Relaxed crystal structures

AlTaO4 (P21/c), relaxed in r2SCAN:
{"group": "P2_1/c", "cell": {"a": 5.416, "b": 4.599, "c": 5.48, "beta": 114.49}, "sites": [["Ta", "2a", 0, 0, 0], ["Al", "2d", 0.5, 0, 0.5], ["O", "4e", 0.8403, 0.3114, 0.1439], ["O", "4e", 0.3502, 0.2988, 0.6522]]}

AuReO4 (C2/c), relaxed in r2SCAN:
{"group": "C2/c", "cell": {"a": 9.536, "b": 8.276, "c": 6.165, "beta": 112.68}, "sites": [["Au", "4c", 0.25, 0.25, 0], ["Re", "4e", 0, 0.289, 0.25], ["O", "8f", 0.092, 0.1652, 0.1115], ["O", "8f", 0.1291, 0.4095, 0.4555]]}
